Relaxed surfaces of CuAsPb (P4/nmm)

Miller indices refer to the conventional cell with roughly a = 4.0 Å, c = 7.4 Å. A slab's termination, or an adsorbate's site, needn't be the most stable one. Unless it was free, the lattice is the bulk crystal's, which may come from another functional.

A (001) slab (4 As, 4 Cu and 4 Pb atoms), relaxed in RPBE:
12
Lattice="4.132 0 0 0 4.132 0 0 0 26.9204" pbc="T T F"
Pb 3.099 3.099 7.104
As 1.033 1.033 7.963
Cu 3.099 1.033 9.539
Cu 1.033 3.099 9.539
As 3.099 3.099 11.134
Pb 1.033 1.033 12.112
Pb 3.099 3.099 14.808
As 1.033 1.033 15.787
Cu 3.099 1.033 17.381
Cu 1.033 3.099 17.381
As 3.099 3.099 18.957
Pb 1.033 1.033 19.816

A (001) slab with O added as an adsorbate (16 As, 16 Cu, 1 O and 16 Pb atoms), relaxed in RPBE with the first 24 atoms held:
49
Lattice="8.264 0 0 0 8.264 0 0 0 26.9204" pbc="T T F"
Pb 3.099 3.099 5.854
Pb 7.231 3.099 5.854
Pb 3.099 7.231 5.854
Pb 7.231 7.231 5.854
As 1.033 1.033 6.713
As 5.165 1.033 6.713
As 1.033 5.165 6.713
As 5.165 5.165 6.713
Cu 3.099 1.033 8.289
Cu 7.231 1.033 8.289
Cu 1.033 3.099 8.289
Cu 5.165 3.099 8.289
Cu 3.099 5.165 8.289
Cu 7.231 5.165 8.289
Cu 1.033 7.231 8.289
Cu 5.165 7.231 8.289
As 3.099 3.099 9.884
As 7.231 3.099 9.884
As 3.099 7.231 9.884
As 7.231 7.231 9.884
Pb 1.033 1.033 10.862
Pb 5.165 1.033 10.862
Pb 1.033 5.165 10.862
Pb 5.165 5.165 10.862
Pb 3.126 3.099 13.362
Pb 7.237 3.099 13.635
Pb 3.302 7.231 13.575
Pb 7.196 7.231 13.715
As 1.059 0.993 14.385
As 1.059 5.205 14.385
As 5.074 1.155 14.901
As 5.074 5.043 14.901
Cu 0.962 3.099 16.015
Cu 2.815 0.845 16.205
Cu 7.426 0.986 16.176
Cu 4.133 3.099 16.204
Cu 7.426 5.212 16.176
Cu 2.815 5.353 16.205
Cu 0.892 7.231 16.151
Cu 5.024 7.231 16.204
As 6.855 3.099 17.365
As 7.101 7.231 17.713
As 2.691 7.231 17.936
As 2.483 3.099 18.002
Pb 4.753 1.036 18.42
Pb 4.753 5.162 18.42
Pb 0.569 1.081 19.052
Pb 0.569 5.117 19.052
O 7.461 3.099 19.154

A (001) slab with O2H added as an adsorbate (16 As, 16 Cu, 1 H, 2 O and 16 Pb atoms), relaxed in RPBE with the first 24 atoms held:
51
Lattice="8.264 0 0 0 8.264 0 0 0 26.9204" pbc="T T F"
Pb 3.099 3.099 5.854
Pb 7.231 3.099 5.854
Pb 3.099 7.231 5.854
Pb 7.231 7.231 5.854
As 1.033 1.033 6.713
As 5.165 1.033 6.713
As 1.033 5.165 6.713
As 5.165 5.165 6.713
Cu 3.099 1.033 8.289
Cu 7.231 1.033 8.289
Cu 1.033 3.099 8.289
Cu 5.165 3.099 8.289
Cu 3.099 5.165 8.289
Cu 7.231 5.165 8.289
Cu 1.033 7.231 8.289
Cu 5.165 7.231 8.289
As 3.099 3.099 9.884
As 7.231 3.099 9.884
As 3.099 7.231 9.884
As 7.231 7.231 9.884
Pb 1.033 1.033 10.862
Pb 5.165 1.033 10.862
Pb 1.033 5.165 10.862
Pb 5.165 5.165 10.862
Pb 7.268 3.103 13.5
Pb 3.141 3.085 13.579
Pb 7.272 7.25 13.562
Pb 3.146 7.263 13.648
As 1.066 5.158 14.486
As 5.23 5.156 14.497
As 1.056 1.065 14.566
As 5.237 1.067 14.579
Cu 3.141 1.106 16.122
Cu 1.088 3.137 16.141
Cu 3.145 5.176 16.141
Cu 7.287 5.196 16.084
Cu 1.079 7.22 16.106
Cu 5.221 7.221 16.109
Cu 7.287 1.098 16.19
Cu 5.207 3.139 16.15
As 3.147 7.328 17.632
As 3.146 3.094 17.708
As 7.289 3.177 17.709
As 7.286 7.258 17.67
Pb 5.123 5.247 18.548
Pb 1.173 5.253 18.562
Pb 0.847 1.116 18.883
Pb 5.444 1.113 18.862
O 7.273 1.387 20.537
O 7.277 0.189 21.435
H 7.266 0.642 22.299

A (001) slab (16 As, 16 Cu and 16 Pb atoms), relaxed in RPBE with the first 24 atoms held:
48
Lattice="8.264 0 0 0 8.264 0 0 0 26.9204" pbc="T T F"
Pb 3.099 3.099 5.854
Pb 7.231 3.099 5.854
Pb 3.099 7.231 5.854
Pb 7.231 7.231 5.854
As 1.033 1.033 6.713
As 5.165 1.033 6.713
As 1.033 5.165 6.713
As 5.165 5.165 6.713
Cu 3.099 1.033 8.289
Cu 7.231 1.033 8.289
Cu 1.033 3.099 8.289
Cu 5.165 3.099 8.289
Cu 3.099 5.165 8.289
Cu 7.231 5.165 8.289
Cu 1.033 7.231 8.289
Cu 5.165 7.231 8.289
As 3.099 3.099 9.884
As 7.231 3.099 9.884
As 3.099 7.231 9.884
As 7.231 7.231 9.884
Pb 1.033 1.033 10.862
Pb 5.165 1.033 10.862
Pb 1.033 5.165 10.862
Pb 5.165 5.165 10.862
Pb 7.231 3.104 13.53
Pb 7.224 7.236 13.52
Pb 3.102 3.104 13.55
Pb 3.103 7.236 13.554
As 1.029 1.04 14.5
As 5.176 1.036 14.531
As 1.029 5.17 14.5
As 5.176 5.173 14.533
Cu 3.09 1.045 16.106
Cu 7.254 1.034 16.121
Cu 1.043 3.105 16.117
Cu 5.18 3.103 16.113
Cu 3.09 5.166 16.106
Cu 7.254 5.177 16.121
Cu 1.038 7.237 16.107
Cu 5.193 7.237 16.128
As 3.115 3.106 17.692
As 7.252 3.106 17.704
As 3.106 7.238 17.686
As 7.266 7.238 17.71
Pb 5.194 1.032 18.531
Pb 5.194 5.181 18.53
Pb 1.063 1.046 18.558
Pb 1.063 5.167 18.558
